Relaxed structures: Pm-3m HfRu(100) on Fm-3m HfN(100)

1 cell of HfRu(100) on 1 of HfN(100), with [001] along [011]; the film is strained by −0.9% and −0.9% in the plane and +0.6% along its normal. The learned potential PET-MAD placed the film on the substrate, for up to three pairs of terminations. DFT then relaxed up to 6 Å on each side of the interface, with the rest of the substrate held and the rest of the film rigid, and the same atoms of each slab alone.

The interface (10 Hf, 6 N and 4 Ru atoms), relaxed in r2SCAN+rVV10:
20
Lattice="3.192 0 0 0 3.192 0 0 0 38.4" pbc="T T F"
N 0.007 0 6.865
Hf 1.601 1.596 7.067
N 1.6 1.595 9.205
Hf 0.002 3.191 9.226
N 0 0 11.478
Hf 1.596 1.596 11.478
Hf 0 0.001 13.741
N 1.596 1.597 13.697
Hf 1.596 1.598 15.946
N 0 0.002 16.075
N 1.596 1.598 18.127
Hf 0 0.002 18.403
Ru 1.596 1.599 20.254
Hf 0 0.003 21.778
Ru 1.596 1.6 23.42
Hf 0 0.004 25.01
Ru 1.596 1.6 26.635
Hf 0.004 0.005 28.246
Ru 1.597 1.598 29.938
Hf 0.002 0.006 31.506

The strained slab of Pm-3m HfRu(100) alone (4 Hf and 4 Ru atoms), relaxed in r2SCAN+rVV10:
8
Lattice="3.192 0 0 0 3.192 0 0 0 25.6" pbc="T T F"
Ru 1.595 1.607 7.248
Hf 3.191 0.012 8.606
Ru 1.595 1.608 10.294
Hf 3.191 0.012 11.854
Ru 1.595 1.608 13.485
Hf 0.003 0.013 15.096
Ru 1.596 1.606 16.789
Hf 0.001 0.014 18.356

The interface (10 Hf, 6 N and 4 Ru atoms), relaxed in r2SCAN+rVV10:
20
Lattice="3.192 0 0 0 3.192 0 0 0 38.4" pbc="T T F"
N 0.007 0 6.849
Hf 1.601 1.596 7.051
N 1.6 1.595 9.189
Hf 0.002 3.191 9.21
N 0 0 11.462
Hf 1.596 1.596 11.462
Hf 3.192 0 13.696
N 1.596 1.596 13.717
N 3.191 0.003 15.97
Hf 1.595 1.598 15.998
N 1.595 1.599 18.148
Hf 3.191 0.003 18.273
Hf 1.595 1.599 20.412
Ru 3.191 0.004 21.997
Hf 1.595 1.601 23.621
Ru 3.191 0.005 25.208
Hf 1.595 1.601 26.853
Ru 3.191 0.003 28.397
Hf 1.597 1.598 30.119
Ru 3.191 0.001 31.439

The strained slab of Pm-3m HfRu(100) alone (4 Hf and 4 Ru atoms), relaxed in r2SCAN+rVV10:
8
Lattice="3.192 0 0 0 3.192 0 0 0 25.6" pbc="T T F"
Hf 1.593 1.609 7.335
Ru 3.188 0.011 8.828
Hf 1.592 1.607 10.535
Ru 3.188 0.011 12.11
Hf 1.592 1.608 13.764
Ru 3.188 0.009 15.308
Hf 1.594 1.605 17.03
Ru 3.188 0.008 18.349
